Relaxed point defects in BiNbO4 (Pnna)

Each is one defect in a periodic cell, named by the atoms that it adds and removes. Nearby atoms may have rearranged, and its site needn't be the most stable one. Unless it was free, the lattice is the bulk crystal's, which may come from another functional.

One O vacancy (Bi16Nb16O63), relaxed in r2SCAN:
95
Lattice="-11.4205 0 0 17.1308 0 10.0308 0 11.7285 0" pbc="T T T"
O -0.846 9.385 0.009
O -6.577 9.484 0.058
O -3.387 4.684 0.386
O -5.264 7.005 0.414
O 0.476 6.92 0.507
Bi -1.482 5.846 1.082
Bi -7.172 5.856 1.094
Nb -3.757 2.912 1.228
Nb 0.835 8.718 1.217
Nb -4.873 8.772 1.215
Nb 1.98 2.809 1.301
Bi -7.096 11.634 1.39
Bi -1.441 11.711 1.399
O -3.354 1.144 2.052
O 2.327 1.112 2.067
O 0.439 10.529 2.063
O -5.257 10.563 2.072
O -2.044 3.579 2.414
O 3.64 3.582 2.411
O -4.91 3.581 2.524
O 0.833 3.695 2.456
O -6.532 8.111 2.489
O -3.679 8.149 2.48
O -0.838 8.145 2.5
O 2.043 8.133 2.5
O -6.214 1.143 2.922
O -0.467 1.173 2.883
O -2.401 10.582 2.933
O 3.301 10.555 2.904
Bi 1.4 11.603 3.603
Bi -4.29 11.719 3.603
Nb -0.894 2.924 3.723
Nb 4.818 2.919 3.72
Nb -2.033 8.79 3.754
Nb 3.7 8.759 3.758
Bi -4.341 5.855 3.877
Bi 1.381 5.86 3.92
O 5.188 4.709 4.545
O -0.529 4.714 4.551
O -2.446 7.023 4.564
O 3.3 7.029 4.608
O 1.974 9.458 4.935
O 7.679 9.468 4.922
O -2.096 2.273 4.952
O 0.772 2.319 4.961
O 3.615 2.304 4.979
O 6.458 2.277 4.979
O 4.845 9.488 5.014
O -0.876 9.457 5.05
O 8.041 4.692 5.395
O 0.411 7.023 5.441
O 6.144 7.024 5.405
O 2.344 4.723 5.454
Bi 9.905 5.842 6.087
Bi 4.289 5.858 6.121
Nb 1.964 2.933 6.236
Nb 7.656 2.919 6.24
Nb 0.825 8.782 6.247
Nb 6.561 8.779 6.25
Bi 4.284 11.702 6.409
Bi 9.978 11.704 6.417
O 2.352 1.153 7.047
O 8.067 1.151 7.052
O 6.174 10.573 7.071
O 11.883 10.582 7.064
O 9.365 3.592 7.426
O 4.87 8.172 7.446
O 6.497 3.544 7.534
O 3.649 3.576 7.466
O 12.216 3.582 7.541
O 2.033 8.145 7.49
O 7.803 8.215 7.463
O 10.621 8.168 7.534
O 3.314 10.574 7.94
O 5.215 1.131 7.955
O 10.906 1.157 7.951
O 9.04 10.598 7.97
Bi 7.133 11.713 8.598
Bi 12.851 11.724 8.586
Nb 10.531 2.937 8.724
Nb 3.695 8.768 8.744
Nb 4.79 2.899 8.76
Nb 9.397 8.782 8.778
Bi 12.8 5.84 8.893
Bi 7.259 5.519 9.187
O 10.884 4.731 9.549
O 14.725 6.992 9.54
O 5.158 4.643 9.626
O 9.04 7.048 9.61
O 15.007 2.221 9.995
O 6.497 2.314 10.004
O 12.151 2.285 10.016
O 9.276 2.417 9.996
O 7.694 9.434 9.973
O 13.418 9.438 9.963
